Relaxed structures: amorphous Zr68La17Si15 oxide

A learned potential made each cell by melting and quenching, and DFT then relaxed it at 0 K.

A cell of the glass, with its volume free (La6O65Si5Zr23), relaxed in r2SCAN+rVV10:
99
Lattice="10.7508 0 0 0 10.7508 0 0 0 10.7508" pbc="T T T"
Zr 7.307 5.801 0.021
Zr 7.034 0.004 0.129
O 9.64 1.772 0.08
O 0.133 7.115 0.303
Zr 3.407 0.197 0.366
O 5.635 4.397 0.357
O 8.622 4.183 0.499
O 5.028 1.568 0.557
O 0.69 9.618 0.76
O 5.235 9.762 0.758
O 5.77 7.112 0.887
Zr 1.932 7.818 1.088
O 3.055 3.628 1.286
O 0.446 3.435 1.399
Zr 9.562 8.609 1.397
O 8.498 6.872 1.461
Zr 4.27 5.319 1.582
O 7.328 1.44 1.759
O 7.511 9.437 1.879
Zr 9.153 2.482 1.968
La 10.338 5.478 2.294
O 2.48 6.137 2.266
O 3.387 0.75 2.37
Zr 5.4 8.429 2.474
O 3.394 8.788 2.647
O 10.329 1.039 2.702
Zr 5.396 1.527 2.693
O 0.432 7.837 2.709
O 4.947 3.655 2.953
O 7.331 4.816 3.122
La 1.758 2.483 3.194
O 5.092 6.475 3.264
O 5.818 10.341 3.384
O 9.288 9.17 3.474
Si 7.593 9.76 3.519
O 9.901 3.56 3.606
Si 6.259 3.892 3.893
O 6.926 8.334 4.061
O 6.737 2.391 4.166
Zr 3.356 10.291 4.267
O 1.517 0.2 4.376
O 8.041 0.214 4.501
Zr 10.177 0.182 4.502
O 0.767 5.843 4.528
Zr 7.114 6.394 4.491
O 9.073 6.363 4.512
O 4.338 1.25 4.673
La 3.03 6.359 4.713
Zr 10.601 7.707 4.701
O 2.718 3.823 4.83
O 4.319 8.514 5.202
O 6.005 4.692 5.292
O 1.729 8.127 5.561
O 10.338 1.728 5.814
O 10.286 9.389 5.907
La 10.357 4.487 6.014
La 6.427 1.22 6.245
O 7.171 6.624 6.526
Zr 3.275 3.536 6.698
Si 4.6 9.046 6.713
O 3.5 10.339 6.681
O 6.067 9.675 6.782
O 10.282 7.004 7.039
O 8.441 0.209 7.132
Si 9.381 1.503 7.111
O 8.352 2.782 7.117
O 4.156 5.511 7.053
O 1.756 4.767 7.219
O 2.385 1.868 7.266
Zr 0.96 8.765 7.379
O 5.277 3.078 7.479
Zr 6.133 5.194 7.49
La 8.127 8.638 7.718
Si 2.909 0.525 7.933
O 4.134 8.167 7.984
O 10.222 1.62 8.485
O 9.833 4.518 8.476
O 1.64 10.419 8.467
O 1.583 7.316 8.613
O 10.234 9.163 8.733
Zr 2.915 5.825 8.757
O 4.044 0.745 9.081
O 7.038 4.216 9.084
O 5.767 6.413 9.105
Zr 10.451 6.356 9.072
O 3.483 3.794 9.268
Zr 8.772 3.047 9.402
O 8.486 6.79 9.45
O 7.075 1.627 9.547
O 6.606 9.265 9.467
Zr 5.379 2.888 9.706
O 1.234 5.089 9.839
Zr 4.966 8.18 9.942
Zr 10.731 0.073 10.002
O 3.098 9.034 10.549
O 1.728 1.283 10.6
Zr 1.768 3.346 10.608
O 3.436 6.534 10.66
O 8.941 10.026 10.728

A cell of the glass, with its volume free (La6O65Si5Zr23), relaxed in r2SCAN+rVV10:
99
Lattice="10.9887 0 0 0 10.9887 0 0 0 10.9887" pbc="T T T"
O 1.516 0.136 0.017
O 3.682 5.656 0.007
O 6.771 0.462 0.289
O 1.277 3.73 0.406
O 10.951 8.057 0.42
O 9.456 3.347 0.506
O 7.056 8.72 0.531
O 4.525 10.246 0.479
O 2.473 8.559 0.837
Zr 8.552 1.468 0.946
O 6.699 4.995 0.993
O 4.587 3.465 1.44
Zr 2.849 4.47 1.519
O 9.589 5.61 1.525
Zr 5.178 1.293 1.631
O 10.57 1.695 1.855
Zr 10.813 3.856 1.912
O 8.776 8.036 2.002
Zr 0.992 7.685 2.128
O 3.266 0.474 2.27
O 7.108 2.231 2.256
O 1.19 5.562 2.276
Zr 3.777 9.343 2.432
O 8.486 10.932 2.44
Zr 1.277 0.766 2.531
Zr 7.045 9.16 2.545
O 5.351 8.101 2.575
Si 9.214 6.654 2.716
O 0.824 9.73 2.719
O 1.738 3.008 2.801
O 5.876 10.785 2.911
O 2.698 7.648 3.104
La 5.999 4.467 3.328
O 3.502 5.054 3.444
O 4.913 2.138 3.6
O 8.14 5.91 3.683
O 10.47 7.196 3.651
Zr 7.508 1.101 3.959
O 10.524 4.25 4.044
Zr 1.603 4.521 4.299
O 0.797 0.709 4.47
O 3.94 9.238 4.549
O 7.751 9.238 4.499
O 7.638 3.114 4.704
Zr 3.822 7.127 4.73
La 10.406 9.683 4.654
O 9.225 0.947 5.014
O 5.485 6.186 5.088
Si 4.794 1.863 5.166
Zr 9.001 5.373 5.49
O 2.11 6.032 5.542
O 6.165 1.013 5.619
O 1.561 3.143 5.696
Zr 10.827 1.965 5.783
O 5.098 3.36 5.807
O 3.579 1.218 5.975
O 8.228 7.184 6.118
Si 7.711 8.724 6.055
O 0.875 8.747 6.286
O 9.851 3.649 6.617
Zr 7.021 2.872 6.685
O 7.55 4.802 6.734
O 8.912 9.625 6.693
La 4.095 9.997 6.73
O 3.56 7.657 6.752
O 6.285 8.811 6.806
O 10.604 6.012 6.969
Zr 1.537 7.198 7.108
La 3.2 3.357 7.444
La 6.015 6.449 7.43
O 10.785 1.029 7.532
O 7.877 1.378 7.816
Si 10.55 4.596 7.81
O 1.044 4.145 8.22
O 5.678 2.889 8.339
Zr 9.284 10.78 8.31
O 3.982 5.39 8.517
O 2.655 9.908 8.857
O 5.141 10.894 8.88
O 2.443 1.903 8.981
O 9.641 4.356 9.108
O 2.092 7.208 9.233
O 7.715 9.749 9.3
Zr 6.588 1.352 9.413
O 6.674 5.294 9.43
O 10.449 9.451 9.356
O 4.752 7.696 9.534
Si 3.569 6.546 9.605
La 0.265 2.35 9.817
Zr 3.312 0.483 9.998
O 8.755 6.862 9.994
O 9.284 0.882 10.129
Zr 5.815 9.345 10.148
Zr 1.336 9.153 10.238
O 7.245 2.936 10.521
Zr 5.505 4.109 10.524
O 4.724 1.934 10.587
Zr 8.337 4.977 10.682
Zr 9.02 8.536 10.742

A cell of the glass, with its volume free (La6O67Si5Zr24), relaxed in r2SCAN+rVV10:
102
Lattice="10.914 0 0 0 10.914 0 0 0 10.914" pbc="T T T"
O 3.109 6.433 0.066
O 6.907 7.344 0.165
O 1.903 8.93 0.308
O 10.781 10.454 0.254
O 5.192 4.781 0.745
O 1.225 3.866 0.851
O 9.399 3.612 1.072
La 4.338 1.172 1.2
Zr 3.56 8.04 1.29
Zr 6.887 5.777 1.445
Zr 3.034 4.814 1.478
O 7.249 10.13 1.473
O 10.464 8.239 1.616
Zr 10.642 5.017 1.915
La 8.381 1.596 2.062
O 8.806 6.247 2.103
Zr 0.797 9.931 2.142
O 6.206 2.181 2.201
O 4.708 9.78 2.335
O 2.341 0.316 2.507
O 4.011 6.451 2.468
O 3.556 3.152 2.637
O 1.58 5.622 2.655
O 6.467 7.35 2.762
Si 9.532 7.555 2.789
O 2.324 8.555 2.887
O 10.339 0.509 2.97
Zr 6.663 9.325 3.193
O 6.134 4.847 3.326
O 8.677 8.692 3.543
O 10.36 3.851 3.641
O 10.541 6.699 3.693
La 1.294 2.07 3.815
Zr 5.422 2.943 3.884
O 7.601 0.131 4.002
O 0.354 9.339 4.121
Zr 3.584 10.022 4.098
Zr 5.206 6.437 4.176
Zr 1.495 7.106 4.448
O 4.885 0.934 4.491
O 5.21 8.633 4.616
Zr 9.462 10.417 4.749
O 3.163 5.886 4.918
O 6.965 2.554 5.074
Si 9.938 4.506 5.117
O 2.39 0.341 5.184
O 8.539 5.279 5.193
O 2.758 8.657 5.323
O 2.353 3.251 5.486
O 0.026 0.743 5.671
O 4.718 4.011 5.737
O 0.326 5.273 5.75
Zr 6.557 0.591 5.9
Si 3.179 4.586 5.914
O 9.74 3.236 6.14
O 5.874 6.495 6.064
O 7.338 9.424 6.064
Zr 1.174 9.662 6.179
O 10.027 9.299 6.331
O 0.944 7.542 6.384
O 8.545 0.607 6.568
La 7.145 4.357 6.726
Zr 5.673 8.403 6.78
O 4.883 10.377 6.767
La 3.372 1.487 6.891
Zr 10.233 1.729 7.29
O 5.912 1.863 7.448
O 2.717 5.102 7.4
Zr 0.178 6.087 7.694
Zr 8.683 9.379 7.804
O 1.991 10.46 7.759
O 1.291 2.16 7.926
O 9.026 5.355 8.236
O 7.179 7.819 8.173
O 4.167 7.925 8.154
O 9.982 7.714 8.45
O 8.492 2.674 8.598
O 7.103 10.369 8.683
O 9.987 10.905 8.673
O 5.282 5.229 8.935
Zr 3.377 6.307 8.936
O 0.362 4.403 9.031
O 1.437 7.122 9.064
Zr 6.862 1.425 9.167
La 3.389 9.958 9.394
Zr 8.241 6.792 9.563
Zr 1.619 2.833 9.829
Zr 9.451 3.97 9.896
O 3.377 3.993 10.124
Si 5.036 4.193 10.146
O 8.798 8.812 10.135
Si 9.953 0.527 10.212
O 10.628 2.026 10.162
O 5.754 2.773 10.161
O 5.498 0.22 10.33
O 2.785 1.253 10.26
Zr 0.014 8.092 10.396
O 7.742 5.007 10.549
Zr 6.758 9.433 10.609
O 8.411 0.849 10.669
O 10.202 6.234 10.768
O 4.798 8.697 10.775

A cell of the glass, with its volume free (La6O65Si5Zr23), relaxed in r2SCAN+rVV10:
99
Lattice="10.978 0 0 0 10.978 0 0 0 10.978" pbc="T T T"
O 9.959 2.264 0.212
Zr 3.343 3.082 0.291
O 0.84 8.066 0.304
Zr 3.818 10.586 0.717
O 4.521 1.558 0.797
O 4.832 7.449 0.783
O 1.87 0.359 0.929
O 7.311 8.008 0.893
O 7.873 0.752 1.134
O 7.943 3.503 1.23
O 3.603 5.028 1.186
O 9.4 6.005 1.23
O 1.535 2.97 1.262
Zr 2.575 7.046 1.386
Si 6.151 7.216 1.741
O 9.722 8.714 1.693
Zr 0.587 9.855 1.685
O 0.968 5.955 1.926
O 2.644 9.114 1.905
O 6.362 5.66 1.99
Zr 9.243 1.8 2.117
La 7.245 10.03 2.368
O 4.847 10.346 2.503
O 10.537 0.386 2.587
O 9.961 3.687 2.651
Zr 0.938 4.148 2.83
Zr 8.001 4.732 2.914
Zr 10.261 7.063 3.021
O 6.005 7.987 3.173
O 3.434 7.026 3.284
O 0.424 8.66 3.608
O 6.427 3.721 3.661
Zr 4.062 8.942 3.729
O 8.47 6.619 3.769
O 8.148 1.415 3.927
La 4.49 4.992 4.022
O 2.329 4.257 4.243
O 0.075 5.611 4.207
O 8.471 9.619 4.325
O 8.514 4.029 4.913
O 2.622 9.538 5.055
O 0.249 3.245 5.231
Zr 9.091 0.22 5.323
O 5.236 9.403 5.315
Zr 6.82 2.659 5.369
O 0.192 0.245 5.466
La 7.158 8.081 5.516
O 4.879 2.885 5.552
Zr 0.773 9.208 5.649
Zr 1.177 5.196 5.839
O 5.392 6.539 5.824
Si 9.725 3.594 5.864
O 0.308 7.244 6.148
O 7.179 0.575 6.285
O 3.106 5.613 6.301
O 9.405 2.13 6.487
O 2.712 1.237 6.809
Zr 0.852 1.711 6.767
O 10.142 4.827 6.865
O 9.573 9.676 6.866
Si 4.3 6.438 7.025
O 6.852 3.71 7.104
La 3.862 10.13 7.112
O 8.089 6.69 7.266
O 1.537 3.669 7.499
O 1.569 9.416 7.534
La 4.108 3 7.741
Zr 10.058 6.801 7.735
Si 6.809 0.192 7.835
O 3.777 7.756 7.803
O 6.379 9.573 7.987
O 4.965 5.398 8.128
O 5.511 1.067 8.288
Zr 7.195 5.202 8.352
O 1.052 6.074 8.364
O 0.11 1.005 8.52
O 8.069 0.488 8.825
Zr 9.822 10.322 8.832
Si 1.392 4.567 8.9
O 10.681 8.313 9.023
Zr 1.892 8.262 9.252
O 7.982 3.831 9.585
O 2.868 4.499 9.564
O 9.342 6.051 9.577
O 6.358 6.61 9.729
O 2.549 1.974 9.766
O 8.443 8.988 9.83
O 0.283 3.923 9.866
Zr 6.483 8.67 9.939
O 3.11 9.678 9.899
O 5.147 3.728 10.22
Zr 4.565 5.708 10.341
O 2.915 6.881 10.316
Zr 0.741 1.473 10.548
La 6.701 1.934 10.575
O 10.755 10.533 10.673
Zr 9.425 4.289 10.878
Zr 9.678 7.714 10.917
O 5.745 10.222 10.863

A cell of the glass, with its volume free (La6O65Si5Zr23), relaxed in r2SCAN+rVV10:
99
Lattice="10.8723 0 0 0 10.8723 0 0 0 10.8723" pbc="T T T"
O 6.515 4.974 0.243
Zr 10.856 8.009 0.327
O 8.068 2.953 0.536
Si 2.251 5.461 0.637
O 4.525 7.946 0.577
La 6.515 9.986 0.581
O 5.728 1.801 0.886
O 1.806 7.007 0.949
La 9.647 4.632 0.97
O 3.759 5.037 1.14
Zr 5.914 6.639 1.118
O 2.691 1.746 1.171
O 9.44 9.105 1.218
O 4.028 10.381 1.177
O 8.399 0.554 1.318
O 1.269 9.462 1.276
O 10.457 2.115 1.402
O 1.199 4.45 1.38
O 9.951 6.771 1.858
Zr 3.079 8.57 1.89
Zr 10.398 10.849 1.902
Zr 4.322 1.285 2.295
Zr 7.442 2.133 2.309
O 6.919 8.131 2.263
Zr 1.299 2.571 2.366
O 6.143 0.093 2.897
O 8.388 3.918 2.92
O 3.764 6.843 2.891
Zr 8.789 8.056 2.873
O 6.269 5.61 3.027
Zr 4.449 4.704 3.084
O 0.975 0.664 3.185
O 5.595 2.844 3.256
O 2.968 3.203 3.506
O 9.485 9.824 3.645
O 3.559 9.439 3.728
O 8.813 1.626 3.93
O 1.311 8.13 3.954
O 0.281 3.241 4.152
O 4.177 0.936 4.521
Zr 7.747 5.042 4.46
O 9.219 6.732 4.478
Zr 5.358 10.113 4.565
Si 9.8 2.628 4.834
Zr 3.062 7.154 4.758
O 3.837 5.225 4.902
O 1.383 5.806 5.127
O 4.994 8.017 5.136
O 7.244 9.059 5.21
La 1.817 10.5 5.19
Zr 8.737 10.739 5.322
Zr 2.123 3.894 5.396
Zr 0.084 7.391 5.407
O 6.765 0.78 5.612
O 9.116 3.887 5.626
O 6.395 3.98 5.553
Zr 5.256 2.361 5.699
O 6.989 6.429 5.807
O 10.116 1.425 5.93
O 1.833 1.826 5.897
Si 6.387 7.875 5.945
O 10.406 9.383 6.096
O 2.178 8.203 6.36
O 3.735 3.417 6.673
O 4.873 10.234 6.783
O 1.077 3.915 7.279
O 8.376 10.335 7.292
O 0.137 6.833 7.39
O 5.832 7.967 7.517
Zr 0.762 1.834 7.613
O 5.719 2.122 7.646
La 5.841 5.277 7.614
O 3.384 5.905 7.693
O 1.297 10.716 7.758
Zr 6.696 0.449 7.863
La 9.624 4.851 8.02
Si 4.834 9.18 8.047
Zr 10.303 9.835 8.149
O 7.967 6.579 8.218
Zr 2.03 7.311 8.169
O 9.969 0.976 8.46
O 7.477 3.942 8.639
Zr 2.891 3.984 8.592
O 3.451 8.767 8.714
O 2.179 2.117 9.074
O 5.664 10.048 9.159
O 4.687 3.961 9.359
O 0.886 8.592 9.421
O 9.112 8.797 9.456
O 7.442 1.167 9.605
Si 8.366 7.347 9.559
O 10.183 3.373 9.714
O 2.012 5.389 9.88
Zr 6.411 3.166 10.122
O 9.638 6.422 10.15
La 2.291 10.83 10.208
Zr 9.387 1.62 10.34
O 7.13 7.608 10.577
O 10.805 0.133 10.684
